Relaxed structures from a DFT study of the Σ13 (510)[001] symmetric tilt grain boundary in rock-salt TiN

They can include metastable forms and reference structures, such as a clean host or a free molecule. Learned potentials proposed many of the starting structures, and made any amorphous part.

One form of the boundary (58 N and 58 Ti atoms), relaxed in r2SCAN:
116
Lattice="4.2322 0 0 0 10.79 0 0 0 26.5496" pbc="T T T"
Ti 1.058 8.713 0.445
N 3.174 8.708 0.404
N 1.058 6.633 0.818
Ti 3.174 6.648 0.864
N 3.174 4.564 1.226
Ti 1.058 4.568 1.278
N 1.058 2.484 1.637
Ti 3.174 2.498 1.677
Ti 1.058 0.426 2.03
N 3.174 0.408 2.059
N 1.058 9.136 2.501
Ti 3.174 9.114 2.472
Ti 1.058 7.049 2.902
N 3.174 7.066 2.938
N 1.058 4.992 3.349
Ti 3.174 4.993 3.299
N 3.174 2.874 3.712
Ti 1.058 2.818 3.762
Ti 3.174 0.729 4.025
N 1.058 0.79 4.142
Ti 1.058 9.536 4.447
N 3.174 9.568 4.619
Ti 3.174 7.516 4.898
N 1.058 7.551 5.067
Ti 1.058 5.514 5.382
N 3.174 5.479 5.511
N 1.058 3.371 5.672
Ti 3.174 3.499 5.668
N 3.174 3.371 7.596
Ti 1.058 3.499 7.6
N 1.058 5.479 7.757
Ti 3.174 5.514 7.886
N 3.174 7.551 8.201
Ti 1.058 7.516 8.371
N 1.058 9.568 8.649
Ti 3.174 9.536 8.821
N 3.174 0.79 9.126
Ti 1.058 0.729 9.244
Ti 3.174 2.818 9.506
N 1.058 2.874 9.556
N 3.174 4.992 9.919
Ti 1.058 4.993 9.969
N 1.058 7.066 10.33
Ti 3.174 7.049 10.366
Ti 1.058 9.114 10.796
N 3.174 9.136 10.767
N 1.058 0.408 11.209
Ti 3.174 0.426 11.238
Ti 1.058 2.498 11.591
N 3.174 2.484 11.631
N 1.058 4.564 12.042
Ti 3.174 4.568 11.991
Ti 1.058 6.648 12.404
N 3.174 6.633 12.45
Ti 3.174 8.713 12.824
N 1.058 8.708 12.864
Ti 1.058 0 13.271
N 3.174 0 13.271
N 1.058 2.082 13.679
Ti 3.174 2.077 13.719
Ti 1.058 4.142 14.139
N 3.174 4.157 14.092
N 1.058 6.226 14.501
Ti 3.174 6.222 14.552
N 3.174 8.306 14.912
Ti 1.058 8.292 14.952
N 1.058 10.382 15.334
Ti 3.174 10.364 15.304
Ti 1.058 1.676 15.747
N 3.174 1.654 15.776
N 1.058 3.724 16.213
Ti 3.174 3.741 16.177
Ti 1.058 5.797 16.574
N 3.174 5.798 16.624
N 1.058 7.916 16.987
Ti 3.174 7.972 17.037
Ti 1.058 10.061 17.299
N 3.174 10 17.417
Ti 3.174 1.254 17.722
N 1.058 1.222 17.894
Ti 1.058 3.274 18.172
N 3.174 3.239 18.342
Ti 3.174 5.276 18.657
N 1.058 5.311 18.786
Ti 1.058 7.291 18.942
N 3.174 7.419 18.947
Ti 3.174 7.291 20.875
N 1.058 7.419 20.87
N 3.174 5.311 21.032
Ti 1.058 5.276 21.161
N 1.058 3.239 21.476
Ti 3.174 3.274 21.645
N 3.174 1.222 21.924
Ti 1.058 1.254 22.096
N 1.058 10 22.401
Ti 3.174 10.061 22.518
N 3.174 7.916 22.831
Ti 1.058 7.972 22.781
N 1.058 5.798 23.194
Ti 3.174 5.797 23.244
Ti 1.058 3.741 23.641
N 3.174 3.724 23.605
N 1.058 1.654 24.042
Ti 3.174 1.676 24.071
Ti 1.058 10.364 24.513
N 3.174 10.382 24.484
N 1.058 8.306 24.906
Ti 3.174 8.292 24.866
Ti 1.058 6.222 25.265
N 3.174 6.226 25.317
Ti 3.174 4.142 25.679
N 1.058 4.157 25.725
Ti 1.058 2.077 26.098
N 3.174 2.082 26.139
N 1.058 0 26.546
Ti 3.174 0 26.546

One form of the boundary (58 N and 58 Ti atoms), relaxed in r2SCAN:
116
Lattice="4.2322 0 0 0 10.79 0 0 0 25.4961" pbc="T T T"
Ti 0 4.552 0.353
N 2.116 4.579 0.385
N 0 2.533 0.859
Ti 2.116 2.525 0.913
N 2.116 0.444 1.212
Ti 0 0.481 1.194
N 0 9.131 1.557
Ti 2.116 9.135 1.585
Ti 0 6.973 2.012
N 2.116 7.059 2.013
N 0 4.993 2.44
Ti 2.116 4.969 2.355
N 2.116 3.007 3.048
Ti 0 3.068 3.038
N 0 0.909 3.317
Ti 2.116 0.923 3.28
Ti 0 9.497 3.601
N 2.116 9.547 3.567
N 0 7.454 4.045
Ti 2.116 7.472 4.009
Ti 2.116 3.256 5.108
N 0 3.365 5.216
N 2.116 5.904 5.441
Ti 0 6.101 5.448
Ti 0 1.233 5.497
N 2.116 1.254 5.475
N 0 9.98 5.495
Ti 2.116 9.991 5.497
N 0 7.405 6.922
Ti 2.116 7.416 6.953
Ti 0 9.464 7.387
N 2.116 9.51 7.413
N 0 0.89 7.669
Ti 2.116 0.948 7.723
N 2.116 2.959 8.028
Ti 0 2.957 8.202
N 0 4.94 8.544
Ti 2.116 4.875 8.648
Ti 0 6.922 8.97
N 2.116 7.011 8.967
N 0 9.075 9.423
Ti 2.116 9.11 9.394
Ti 0 0.402 9.8
N 2.116 0.397 9.787
Ti 2.116 2.446 10.185
N 0 2.489 10.168
N 2.116 4.54 10.625
Ti 0 4.556 10.657
Ti 2.116 6.637 11.045
N 0 6.614 11.052
Ti 0 8.69 11.459
N 2.116 8.69 11.518
N 0 10.759 11.873
Ti 2.116 10.752 11.88
N 2.116 2.045 12.254
Ti 0 2.05 12.253
N 0 4.143 12.695
Ti 2.116 4.12 12.704
Ti 0 6.238 13.101
N 2.116 6.211 13.133
N 0 8.257 13.607
Ti 2.116 8.265 13.661
Ti 0 10.309 13.942
N 2.116 10.346 13.96
N 0 1.659 14.305
Ti 2.116 1.655 14.333
N 2.116 3.731 14.761
Ti 0 3.817 14.76
Ti 2.116 5.821 15.103
N 0 5.797 15.188
Ti 0 7.722 15.786
N 2.116 7.783 15.796
Ti 2.116 9.867 16.028
N 0 9.881 16.065
N 2.116 1.243 16.315
Ti 0 1.293 16.349
N 0 3.336 16.793
Ti 2.116 3.318 16.757
Ti 2.116 7.534 17.857
N 0 7.425 17.964
N 0 0.81 18.243
Ti 2.116 0.799 18.245
Ti 0 4.689 18.196
N 2.116 4.886 18.189
N 2.116 9.536 18.223
Ti 0 9.557 18.245
N 0 3.385 19.67
Ti 2.116 3.374 19.701
Ti 0 1.326 20.135
N 2.116 1.28 20.161
N 0 9.9 20.417
Ti 2.116 9.842 20.471
N 2.116 7.831 20.776
Ti 0 7.833 20.95
N 0 5.85 21.292
Ti 2.116 5.915 21.396
N 2.116 3.779 21.715
Ti 0 3.868 21.718
Ti 2.116 1.68 22.142
N 0 1.715 22.171
Ti 0 10.388 22.548
N 2.116 10.393 22.535
N 0 8.301 22.916
Ti 2.116 8.344 22.933
Ti 0 6.234 23.405
N 2.116 6.25 23.373
N 0 4.176 23.8
Ti 2.116 4.153 23.793
Ti 0 2.1 24.208
N 2.116 2.1 24.267
N 0 0.031 24.621
Ti 2.116 0.038 24.628
Ti 0 8.74 25.001
N 2.116 8.745 25.002
N 0 6.647 25.443
Ti 2.116 6.67 25.452

One form of the boundary (58 N and 58 Ti atoms), relaxed in r2SCAN:
116
Lattice="4.2322 0 0 0 10.79 0 0 0 25.7432" pbc="T T T"
Ti 2.116 4.528 0.039
N 2.116 2.454 0.428
Ti 0 2.479 0.474
N 0 0.391 0.807
Ti 2.116 0.381 0.788
Ti 0 9.1 1.216
N 2.116 9.09 1.176
N 0 7.012 1.623
Ti 2.116 7.013 1.583
Ti 0 4.932 2.087
N 2.116 4.953 2.112
Ti 2.116 2.859 2.516
N 0 2.889 2.561
Ti 0 0.82 2.865
N 2.116 0.818 2.912
N 0 9.484 3.22
Ti 2.116 9.417 3.274
Ti 0 7.366 3.626
N 2.116 7.408 3.633
Ti 2.116 5.391 4.073
N 0 5.417 4.282
Ti 0 3.319 4.529
N 2.116 3.328 4.687
N 0 1.248 5.122
Ti 0 9.997 5.138
Ti 2.116 1.271 5.17
N 2.116 10.016 5.152
N 2.116 7.521 6.722
Ti 0 7.565 6.762
Ti 2.116 9.529 7.067
N 0 9.554 7.102
N 2.116 0.959 7.346
Ti 0 0.981 7.396
N 0 3.002 7.794
Ti 2.116 2.997 7.967
N 2.116 4.978 8.307
Ti 0 4.931 8.418
Ti 2.116 6.966 8.648
N 0 7.067 8.695
N 2.116 9.147 9.148
Ti 0 9.18 9.132
N 0 0.457 9.495
Ti 2.116 0.47 9.509
Ti 0 2.482 9.931
N 2.116 2.541 9.909
N 0 4.595 10.372
Ti 2.116 4.605 10.424
Ti 0 6.7 10.757
N 2.116 6.67 10.806
N 0 8.747 11.234
Ti 2.116 8.747 11.197
Ti 0 0.018 11.606
N 2.116 0.03 11.584
N 0 2.105 12.003
Ti 2.116 2.1 11.965
Ti 0 4.203 12.425
N 2.116 4.188 12.433
N 0 6.263 12.869
Ti 2.116 6.262 12.911
Ti 0 8.311 13.346
N 2.116 8.336 13.3
N 0 10.399 13.679
Ti 2.116 10.409 13.66
N 2.116 1.7 14.048
Ti 0 1.69 14.088
N 0 3.778 14.494
Ti 2.116 3.777 14.454
N 2.116 5.837 14.984
Ti 0 5.858 14.959
N 0 7.901 15.433
Ti 2.116 7.931 15.387
Ti 0 9.97 15.736
N 2.116 9.972 15.783
N 0 1.306 16.092
Ti 2.116 1.373 16.145
Ti 0 3.424 16.498
N 2.116 3.382 16.504
Ti 2.116 5.399 16.945
N 0 5.373 17.153
Ti 0 7.471 17.4
N 2.116 7.462 17.559
Ti 0 0.793 18.01
N 2.116 0.774 18.024
N 0 9.542 17.994
Ti 2.116 9.519 18.042
Ti 0 3.225 19.634
N 2.116 3.269 19.593
Ti 2.116 1.261 19.939
N 0 1.236 19.974
N 2.116 9.83 20.218
Ti 0 9.809 20.268
N 0 7.788 20.666
Ti 2.116 7.793 20.838
N 2.116 5.812 21.178
Ti 0 5.859 21.29
Ti 2.116 3.824 21.519
N 0 3.723 21.567
Ti 0 1.61 22.003
N 2.116 1.643 22.02
N 0 10.333 22.366
Ti 2.116 10.32 22.381
N 2.116 8.249 22.78
Ti 0 8.308 22.802
N 0 6.195 23.244
Ti 2.116 6.185 23.296
Ti 0 4.09 23.628
N 2.116 4.12 23.678
N 0 2.043 24.106
Ti 2.116 2.043 24.069
Ti 0 10.772 24.478
N 2.116 10.76 24.455
Ti 2.116 8.69 24.837
N 0 8.685 24.874
Ti 0 6.587 25.296
N 2.116 6.602 25.305
N 0 4.527 25.741

One form of the boundary (114 N and 114 Ti atoms), relaxed in r2SCAN:
228
Lattice="8.4644 0 0 0 10.79 0 0 0 25.7149" pbc="T T T"
Ti 2.104 4.262 0.236
N 4.222 4.263 0.218
Ti 6.343 4.271 0.212
N 8.457 4.264 0.217
N 2.109 2.181 0.642
N 6.338 2.184 0.646
Ti 4.223 2.184 0.68
Ti 8.455 2.198 0.681
Ti 6.336 0.104 1.031
N 8.457 0.111 1.045
Ti 2.11 0.106 1.052
N 4.222 0.11 1.059
N 2.106 8.822 1.414
Ti 4.217 8.824 1.45
N 6.339 8.826 1.409
Ti 8.458 8.823 1.462
N 4.218 6.746 1.839
Ti 2.125 6.765 1.809
N 8.452 6.749 1.851
Ti 6.323 6.775 1.9
Ti 4.239 4.687 2.242
Ti 8.44 4.679 2.245
N 2.104 4.673 2.282
N 6.34 4.675 2.281
Ti 2.106 2.578 2.73
N 4.224 2.62 2.747
Ti 6.344 2.567 2.728
N 8.459 2.615 2.745
Ti 4.225 0.538 3.139
N 6.338 0.535 3.146
Ti 8.455 0.529 3.114
N 2.11 0.537 3.152
N 4.219 9.22 3.481
Ti 6.355 9.243 3.51
N 8.461 9.214 3.495
Ti 2.095 9.214 3.551
Ti 0.06 7.073 3.862
N 2.087 7.125 3.898
N 6.347 7.142 3.933
Ti 4.144 7.084 3.976
Ti 2.097 5.056 4.232
Ti 6.361 5.02 4.254
N 4.217 5.076 4.348
N 0 5.102 4.392
Ti 0 3.064 4.697
Ti 4.216 3.081 4.694
N 2.112 3.108 4.879
N 6.342 3.081 4.864
Ti 2.136 1.1 5.231
N 4.225 1.023 5.309
Ti 6.32 1.025 5.26
N 8.458 1.01 5.293
Ti 4.174 9.58 5.534
N 6.343 9.601 5.512
N 2.099 9.708 5.504
Ti 0.044 9.779 5.502
N 4.375 7.631 5.845
Ti 6.188 7.593 5.871
N 0.023 9.891 7.444
Ti 2.117 9.995 7.434
N 2.117 1.183 7.529
Ti 4.273 1.227 7.482
N 6.353 1.199 7.52
Ti 6.367 9.929 7.481
N 4.221 9.969 7.469
Ti 8.431 1.215 7.565
N 0.008 3.274 7.95
N 4.235 3.27 7.956
Ti 2.123 3.249 8.122
Ti 6.353 3.26 8.118
N 2.126 5.307 8.427
N 6.354 5.334 8.378
Ti 0.012 5.287 8.581
Ti 4.236 5.306 8.583
N 0.026 7.33 8.961
N 4.23 7.331 8.973
Ti 6.371 7.297 8.98
Ti 2.123 7.253 9.052
Ti 4.223 9.337 9.335
Ti 0.03 9.362 9.345
N 2.127 9.396 9.377
N 6.359 9.411 9.403
N 0.007 0.738 9.707
N 4.24 0.743 9.721
Ti 2.139 0.736 9.777
Ti 6.342 0.743 9.758
Ti 0.013 2.778 10.111
N 2.124 2.806 10.086
Ti 4.233 2.786 10.126
N 6.356 2.814 10.081
N 0.007 4.872 10.542
N 4.241 4.876 10.535
Ti 2.128 4.844 10.56
Ti 6.354 4.865 10.574
N 2.125 6.93 11.013
Ti 4.262 6.943 11.044
N 6.36 6.939 11.007
Ti 8.455 6.946 11.037
Ti 2.128 9.027 11.41
N 4.24 9.013 11.449
Ti 6.357 9.022 11.405
N 0.012 9.009 11.454
Ti 0.003 0.301 11.817
N 2.126 0.308 11.823
Ti 4.247 0.3 11.837
N 6.356 0.308 11.823
N 0.007 2.375 12.208
Ti 2.121 2.389 12.165
N 4.243 2.376 12.207
Ti 6.361 2.394 12.163
N 2.126 4.447 12.644
Ti 0.019 4.45 12.611
Ti 4.235 4.453 12.601
N 6.356 4.453 12.621
N 0.008 6.526 13.075
Ti 2.122 6.519 13.07
N 4.243 6.527 13.075
Ti 6.36 6.528 13.094
Ti 0.009 8.592 13.539
N 2.126 8.606 13.504
Ti 4.241 8.606 13.538
N 6.356 8.609 13.5
N 0.008 10.679 13.903
Ti 2.128 10.686 13.889
N 4.242 10.68 13.917
Ti 6.354 10.684 13.91
Ti 0.006 1.967 14.32
N 2.125 1.964 14.267
Ti 4.247 1.966 14.307
N 6.358 1.968 14.272
N 0.012 4.041 14.708
N 4.246 4.044 14.697
Ti 6.34 4.025 14.667
Ti 2.141 4.015 14.757
Ti 0.024 6.111 15.103
N 2.124 6.115 15.138
Ti 4.225 6.103 15.099
N 6.36 6.117 15.14
N 0.005 8.175 15.602
Ti 2.12 8.223 15.586
N 4.241 8.17 15.604
Ti 6.358 8.212 15.587
Ti 0.009 10.261 15.971
N 2.127 10.255 16.004
Ti 4.24 10.252 15.996
N 6.354 10.253 16.01
N 4.245 1.57 16.339
Ti 2.109 1.547 16.367
N 0.003 1.576 16.353
Ti 6.37 1.576 16.408
Ti 8.405 3.717 16.72
N 2.117 3.648 16.791
Ti 4.32 3.706 16.834
N 6.377 3.665 16.755
Ti 6.367 5.734 17.089
Ti 2.103 5.77 17.112
N 0 5.688 17.249
N 4.248 5.714 17.206
Ti 0 7.726 17.555
Ti 4.249 7.709 17.551
N 2.123 7.709 17.722
N 6.353 7.682 17.737
Ti 6.328 9.69 18.088
Ti 2.144 9.765 18.117
N 0.007 9.78 18.15
N 4.24 9.767 18.167
Ti 8.421 1.01 18.36
N 6.365 1.082 18.362
N 2.122 1.189 18.369
Ti 4.291 1.21 18.391
Ti 2.276 3.197 18.729
N 4.09 3.159 18.703
N 4.243 0.821 20.326
Ti 6.348 0.795 20.291
Ti 2.097 0.861 20.338
N 8.441 0.899 20.301
Ti 4.192 9.563 20.339
Ti 0.033 9.575 20.423
N 2.111 9.591 20.378
N 6.347 9.607 20.387
N 4.229 7.52 20.813
N 8.457 7.516 20.808
Ti 2.112 7.53 20.975
Ti 6.341 7.541 20.979
N 2.111 5.456 21.235
N 6.339 5.483 21.284
Ti 4.228 5.484 21.44
Ti 8.452 5.503 21.438
Ti 2.094 3.492 21.838
N 4.234 3.459 21.831
N 8.438 3.46 21.818
Ti 6.342 3.537 21.91
N 6.337 1.394 22.234
Ti 8.435 1.428 22.202
Ti 4.241 1.453 22.193
N 2.105 1.379 22.26
Ti 2.123 10.047 22.616
N 4.224 10.047 22.579
Ti 6.326 10.054 22.634
N 8.457 10.052 22.564
N 2.109 7.976 22.939
N 6.341 7.984 22.944
Ti 4.232 8.004 22.983
Ti 8.451 8.012 22.969
Ti 2.11 5.925 23.431
N 4.223 5.914 23.393
Ti 6.336 5.946 23.418
N 8.457 5.918 23.4
Ti 0.01 3.844 23.895
Ti 4.202 3.847 23.902
N 2.105 3.851 23.865
N 6.339 3.86 23.87
Ti 2.108 1.768 24.263
N 4.225 1.777 24.307
Ti 6.336 1.763 24.267
N 8.452 1.781 24.311
N 2.108 10.482 24.68
Ti 4.217 10.49 24.695
N 6.338 10.482 24.68
Ti 8.462 10.489 24.674
Ti 2.103 8.396 25.02
Ti 6.343 8.401 25.022
N 4.221 8.414 25.064
N 8.457 8.415 25.066
N 2.108 6.337 25.479
Ti 4.23 6.337 25.458
N 6.338 6.343 25.501
Ti 8.446 6.34 25.469

The boundary's supercell (116 N and 116 Ti atoms), relaxed in r2SCAN:
232
Lattice="8.4644 0 0 4.2322 10.79 0 0 0 26.5496" pbc="T T T"
Ti 5.291 8.716 0.445
N 7.406 8.709 0.403
Ti 9.522 8.717 0.445
N 11.638 8.709 0.403
N 5.29 6.635 0.816
N 9.522 6.635 0.816
Ti 3.173 6.65 0.867
Ti 7.406 6.65 0.866
N 3.174 4.567 1.225
N 7.406 4.567 1.225
Ti 5.291 4.571 1.281
Ti 9.522 4.571 1.281
N 1.058 2.486 1.637
N 5.29 2.486 1.637
Ti 3.174 2.5 1.679
Ti 7.406 2.501 1.679
Ti 1.057 0.426 2.029
Ti 5.29 0.425 2.029
N 3.174 0.411 2.059
N 7.406 0.411 2.059
N 5.29 9.137 2.503
Ti 7.406 9.118 2.473
N 9.522 9.137 2.503
Ti 11.638 9.117 2.474
Ti 5.289 7.05 2.906
N 3.174 7.068 2.937
N 7.406 7.068 2.938
Ti 9.523 7.05 2.905
Ti 3.174 4.995 3.299
Ti 7.407 4.994 3.299
N 9.523 4.993 3.35
N 5.291 4.993 3.35
N 3.174 2.876 3.711
N 7.406 2.876 3.711
Ti 5.29 2.822 3.763
Ti 9.523 2.821 3.763
Ti 3.175 0.729 4.027
Ti 7.406 0.729 4.028
N 1.058 0.792 4.143
N 5.29 0.792 4.143
Ti 5.291 9.536 4.448
Ti 9.522 9.535 4.449
N 7.406 9.57 4.622
N 11.638 9.57 4.621
Ti 3.175 7.516 4.897
Ti 7.406 7.516 4.898
N 5.29 7.552 5.07
N 9.523 7.552 5.07
Ti 5.291 5.514 5.383
Ti 9.523 5.516 5.384
N 3.175 5.478 5.512
N 7.407 5.479 5.513
N 5.291 3.37 5.672
N 9.523 3.37 5.672
Ti 3.174 3.498 5.666
Ti 7.407 3.498 5.666
N 3.175 3.368 7.594
N 7.407 3.367 7.594
Ti 5.291 3.495 7.6
Ti 9.524 3.495 7.6
N 5.291 5.475 7.754
N 9.523 5.476 7.754
Ti 3.175 5.512 7.883
Ti 7.407 5.513 7.882
N 3.175 7.549 8.197
N 7.406 7.549 8.198
Ti 5.29 7.513 8.37
Ti 9.524 7.513 8.369
N 5.291 9.565 8.645
N 9.523 9.565 8.645
Ti 7.406 9.531 8.819
Ti 11.638 9.532 8.819
N 3.175 0.787 9.123
N 7.407 0.787 9.124
Ti 1.058 0.725 9.24
Ti 5.29 0.725 9.239
Ti 3.175 2.817 9.503
Ti 7.406 2.818 9.503
N 5.291 2.87 9.555
N 9.523 2.87 9.555
N 3.175 4.988 9.917
N 7.407 4.988 9.917
Ti 5.291 4.989 9.968
Ti 9.523 4.989 9.967
N 5.291 7.062 10.329
N 9.523 7.062 10.329
Ti 3.175 7.044 10.361
Ti 7.406 7.045 10.361
Ti 5.291 9.112 10.793
N 7.407 9.131 10.764
Ti 9.523 9.112 10.793
N 11.639 9.132 10.764
N 1.058 0.405 11.207
Ti 3.174 0.42 11.237
N 5.291 0.405 11.207
Ti 7.407 0.421 11.237
Ti 1.059 2.495 11.587
N 3.175 2.48 11.629
Ti 5.291 2.495 11.587
N 7.407 2.48 11.629
Ti 3.175 4.565 11.986
N 5.291 4.561 12.041
Ti 7.407 4.565 11.986
N 9.523 4.561 12.041
Ti 5.29 6.643 12.4
Ti 9.523 6.643 12.4
N 3.174 6.629 12.451
N 7.407 6.629 12.451
Ti 7.407 8.71 12.821
Ti 11.638 8.71 12.821
N 5.29 8.703 12.863
N 9.523 8.703 12.863
Ti 5.29 10.787 13.27
N 7.407 10.787 13.27
Ti 9.523 10.786 13.27
N 11.639 10.787 13.271
N 1.058 2.081 13.678
Ti 3.175 2.073 13.72
N 5.291 2.081 13.678
Ti 7.406 2.074 13.72
Ti 5.29 4.14 14.141
Ti 9.523 4.14 14.141
N 3.174 4.155 14.091
N 7.407 4.155 14.091
N 5.29 6.223 14.5
N 9.523 6.223 14.5
Ti 3.174 6.219 14.556
Ti 7.406 6.219 14.556
N 7.406 8.304 14.912
N 11.639 8.304 14.912
Ti 5.29 8.289 14.954
Ti 9.523 8.29 14.953
N 5.291 10.379 15.334
Ti 7.407 10.365 15.304
N 9.523 10.379 15.334
Ti 11.64 10.364 15.304
Ti 1.059 1.673 15.748
Ti 5.29 1.672 15.748
N 3.175 1.653 15.777
N 7.406 1.653 15.777
Ti 3.173 3.74 16.18
N 5.29 3.722 16.212
Ti 7.407 3.74 16.18
N 9.522 3.722 16.212
N 3.174 5.797 16.625
Ti 5.29 5.796 16.573
N 7.406 5.797 16.625
Ti 9.522 5.795 16.574
N 5.29 7.914 16.986
N 9.522 7.914 16.986
Ti 3.173 7.969 17.038
Ti 7.407 7.968 17.038
Ti 5.291 10.061 17.303
Ti 9.522 10.061 17.302
N 7.406 9.998 17.418
N 11.639 9.998 17.418
Ti 3.175 1.255 17.723
Ti 7.406 1.254 17.723
N 1.058 1.22 17.896
N 5.29 1.22 17.896
Ti 5.291 3.274 18.173
Ti 9.522 3.274 18.172
N 3.174 3.238 18.345
N 7.406 3.238 18.345
Ti 3.174 5.274 18.659
Ti 7.406 5.276 18.658
N 5.29 5.311 18.788
N 9.522 5.311 18.787
Ti 5.289 7.292 18.941
Ti 9.522 7.292 18.94
N 3.174 7.42 18.947
N 7.406 7.419 18.947
Ti 3.173 7.294 20.875
Ti 7.405 7.295 20.875
N 5.29 7.423 20.869
N 9.522 7.422 20.869
N 3.173 5.314 21.029
N 7.406 5.315 21.029
Ti 5.29 5.277 21.157
Ti 9.521 5.278 21.158
N 5.29 3.241 21.472
N 9.522 3.241 21.472
Ti 3.173 3.277 21.644
Ti 7.406 3.277 21.645
N 3.174 1.225 21.919
N 7.406 1.225 21.92
Ti 1.058 1.258 22.094
Ti 5.29 1.259 22.093
N 5.29 10.003 22.399
N 9.522 10.003 22.398
Ti 7.406 10.065 22.514
Ti 11.638 10.065 22.514
N 3.173 7.92 22.829
N 7.406 7.92 22.829
Ti 5.29 7.972 22.778
Ti 9.521 7.973 22.778
Ti 3.174 5.801 23.241
N 5.29 5.802 23.192
Ti 7.405 5.801 23.243
N 9.522 5.802 23.192
N 3.174 3.728 23.604
Ti 5.29 3.745 23.636
N 7.406 3.728 23.604
Ti 9.522 3.746 23.636
N 1.058 1.658 24.039
N 5.29 1.659 24.039
Ti 3.174 1.678 24.068
Ti 7.406 1.678 24.067
Ti 5.289 10.369 24.512
N 7.406 10.385 24.482
Ti 9.523 10.37 24.512
N 11.638 10.385 24.482
N 5.29 8.31 24.903
Ti 7.406 8.295 24.862
N 9.522 8.31 24.903
Ti 11.638 8.295 24.862
N 3.174 6.229 25.316
Ti 5.289 6.225 25.261
N 7.406 6.229 25.316
Ti 9.522 6.225 25.261
Ti 3.174 4.147 25.675
Ti 7.406 4.147 25.675
N 5.29 4.161 25.725
N 9.522 4.161 25.725
Ti 1.058 2.08 26.095
N 3.174 2.087 26.138
Ti 5.29 2.08 26.095
N 7.406 2.087 26.138
N 1.058 0.003 26.545
Ti 3.173 0.004 26.545
N 5.29 0.003 26.545
Ti 7.406 0.003 26.545

The cleaved cell (58 N and 58 Ti atoms), relaxed in r2SCAN:
116
Lattice="4.2322 0 0 0 10.79 0 0 0 39.5496" pbc="T T F"
N 3.174 3.52 7.265
Ti 1.058 3.596 7.427
N 1.058 5.491 7.709
Ti 3.174 5.469 7.898
N 3.174 7.523 8.127
Ti 1.058 7.483 8.307
N 1.058 9.545 8.511
Ti 3.174 9.509 8.692
N 3.174 0.773 8.924
Ti 1.058 0.719 9.063
Ti 3.174 2.77 9.22
N 1.058 2.897 9.283
Ti 1.058 4.985 9.846
N 3.174 4.983 9.802
N 1.058 7.058 10.242
Ti 3.174 7.076 10.284
N 3.174 9.143 10.639
Ti 1.058 9.123 10.665
N 1.058 0.417 11.038
Ti 3.174 0.426 11.071
Ti 1.058 2.511 11.36
N 3.174 2.489 11.421
Ti 3.174 4.559 11.844
N 1.058 4.555 11.907
Ti 1.058 6.639 12.288
N 3.174 6.627 12.338
N 1.058 8.71 12.73
Ti 3.174 8.717 12.686
Ti 1.058 0.014 13.117
N 3.174 0.008 13.109
N 1.058 2.089 13.495
Ti 3.174 2.078 13.56
N 3.174 4.155 13.94
Ti 1.058 4.128 13.991
N 1.058 6.222 14.37
Ti 3.174 6.219 14.415
Ti 1.058 8.301 14.819
N 3.174 8.307 14.778
Ti 3.174 10.371 15.148
N 1.058 10.387 15.178
Ti 1.058 1.673 15.591
N 3.174 1.66 15.611
Ti 3.174 3.743 16.024
N 1.058 3.724 16.062
Ti 1.058 5.798 16.435
N 3.174 5.797 16.487
N 1.058 7.918 16.853
Ti 3.174 7.974 16.903
Ti 1.058 10.068 17.147
N 3.174 10.005 17.264
Ti 3.174 1.261 17.559
N 1.058 1.225 17.74
Ti 1.058 3.274 18.017
N 3.174 3.238 18.189
Ti 3.174 5.272 18.511
N 1.058 5.307 18.647
Ti 1.058 7.287 18.807
N 3.174 7.418 18.812
Ti 3.174 7.287 20.743
N 1.058 7.418 20.737
N 3.174 5.307 20.903
Ti 1.058 5.272 21.039
N 1.058 3.238 21.361
Ti 3.174 3.274 21.533
N 3.174 1.225 21.809
Ti 1.058 1.261 21.99
N 1.058 10.005 22.286
Ti 3.174 10.068 22.403
Ti 1.058 7.974 22.646
N 3.174 7.918 22.697
N 1.058 5.797 23.063
Ti 3.174 5.798 23.115
Ti 1.058 3.743 23.526
N 3.174 3.724 23.488
N 1.058 1.66 23.938
Ti 3.174 1.673 23.958
Ti 1.058 10.371 24.401
N 3.174 10.387 24.371
Ti 3.174 8.301 24.731
N 1.058 8.307 24.772
Ti 1.058 6.219 25.134
N 3.174 6.222 25.179
Ti 3.174 4.128 25.559
N 1.058 4.155 25.609
Ti 1.058 2.078 25.99
N 3.174 2.089 26.054
N 1.058 0.008 26.441
Ti 3.174 0.014 26.433
N 3.174 8.71 26.819
Ti 1.058 8.717 26.863
N 1.058 6.627 27.211
Ti 3.174 6.639 27.262
N 3.174 4.555 27.642
Ti 1.058 4.559 27.706
N 1.058 2.489 28.129
Ti 3.174 2.511 28.19
Ti 1.058 0.426 28.478
N 3.174 0.417 28.511
N 1.058 9.143 28.91
Ti 3.174 9.123 28.884
Ti 1.058 7.076 29.265
N 3.174 7.058 29.307
N 1.058 4.983 29.748
Ti 3.174 4.985 29.704
Ti 1.058 2.77 30.33
N 3.174 2.897 30.266
Ti 3.174 0.719 30.486
N 1.058 0.773 30.625
Ti 1.058 9.509 30.858
N 3.174 9.545 31.038
Ti 3.174 7.483 31.243
N 1.058 7.523 31.423
Ti 1.058 5.469 31.651
N 3.174 5.491 31.84
Ti 3.174 3.596 32.122
N 1.058 3.52 32.284
